Relaxed crystal structures

HfTaCo (P4/mbm), relaxed in r2SCAN:
{"group": "P4/mbm", "cell": {"a": 6.151, "c": 5.176}, "sites": [["Hf", "4g", 0.1667, 0.6667, 0], ["Ta", "4h", 0.3374, 0.8374, 0.5], ["Co", "4e", 0, 0, 0.2582]]}

ZrWCo (Imma), relaxed in r2SCAN:
{"group": "Imma", "cell": {"a": 5.261, "b": 5.088, "c": 7.31}, "sites": [["Zr", "4e", 0, 0.25, 0.126], ["W", "4b", 0, 0, 0.5], ["Co", "4d", 0.25, 0.25, 0.75]]}

YReCo (Imma), relaxed in r2SCAN:
{"group": "Imma", "cell": {"a": 5.499, "b": 5.041, "c": 7.48}, "sites": [["Y", "4e", 0, 0.25, 0.1283], ["Re", "4b", 0, 0, 0.5], ["Co", "4d", 0.25, 0.25, 0.75]]}

ThReCo (Imma), relaxed in r2SCAN:
{"group": "Imma", "cell": {"a": 5.658, "b": 5.066, "c": 7.68}, "sites": [["Th", "4e", 0, 0.25, 0.1327], ["Re", "4b", 0, 0, 0.5], ["Co", "4d", 0.25, 0.25, 0.75]]}

PaReCo (Imma), relaxed in r2SCAN:
{"group": "Imma", "cell": {"a": 5.304, "b": 5.045, "c": 7.533}, "sites": [["Pa", "4e", 0, 0.25, 0.1268], ["Re", "4b", 0, 0, 0.5], ["Co", "4d", 0.25, 0.25, 0.75]]}

SmReCo (Imma), relaxed in r2SCAN:
{"group": "Imma", "cell": {"a": 5.64, "b": 5.043, "c": 7.499}, "sites": [["Sm", "4e", 0, 0.25, 0.127], ["Re", "4b", 0, 0, 0.5], ["Co", "4d", 0.25, 0.25, 0.75]]}

GdReCo (Imma), relaxed in r2SCAN:
{"group": "Imma", "cell": {"a": 5.547, "b": 5.057, "c": 7.474}, "sites": [["Gd", "4e", 0, 0.25, 0.1268], ["Re", "4b", 0, 0, 0.5], ["Co", "4d", 0.25, 0.25, 0.75]]}

TbReCo (Imma), relaxed in r2SCAN:
{"group": "Imma", "cell": {"a": 5.517, "b": 5.034, "c": 7.463}, "sites": [["Tb", "4e", 0, 0.25, 0.1279], ["Re", "4b", 0, 0, 0.5], ["Co", "4d", 0.25, 0.25, 0.75]]}

SmReCo (Cmcm), relaxed in r2SCAN:
{"group": "Cmcm", "cell": {"a": 5.018, "b": 9.438, "c": 9.009}, "sites": [["Sm", "8f", 0, 0.3331, 0.0644], ["Co", "4a", 0, 0, 0], ["Co", "4c", 0, 0.8237, 0.25], ["Re", "8g", 0.2504, 0.0745, 0.25]]}

TbReCo (Cmcm), relaxed in r2SCAN:
{"group": "Cmcm", "cell": {"a": 4.986, "b": 9.364, "c": 8.87}, "sites": [["Tb", "8f", 0, 0.3356, 0.0648], ["Co", "4a", 0, 0, 0], ["Co", "4c", 0, 0.8253, 0.25], ["Re", "8g", 0.2508, 0.0776, 0.25]]}

TbReCo (P3m1), relaxed in r2SCAN:
{"group": "P3m1", "cell": {"a": 5.281, "c": 8.513}, "sites": [["Tb", "1b", "1/3", "2/3", 0.063], ["Tb", "1b", "1/3", "2/3", 0.4603], ["Tb", "1c", "2/3", "1/3", 0.5798], ["Tb", "1c", "2/3", "1/3", 0.9389], ["Re", "1a", 0, 0, -0.0117], ["Re", "3d", 0.8323, 0.1677, 0.2624], ["Co", "1a", 0, 0, 0.5268], ["Co", "3d", 0.1668, 0.8332, 0.758]]}

TbReCo (Cmcm), relaxed in r2SCAN:
{"group": "Cmcm", "cell": {"a": 5.523, "b": 8.945, "c": 8.354}, "sites": [["Tb", "8f", 0, 0.3345, 0.0616], ["Re", "4a", 0, 0, 0], ["Re", "4c", 0, 0.8338, 0.25], ["Co", "8g", 0.2467, 0.0879, 0.25]]}
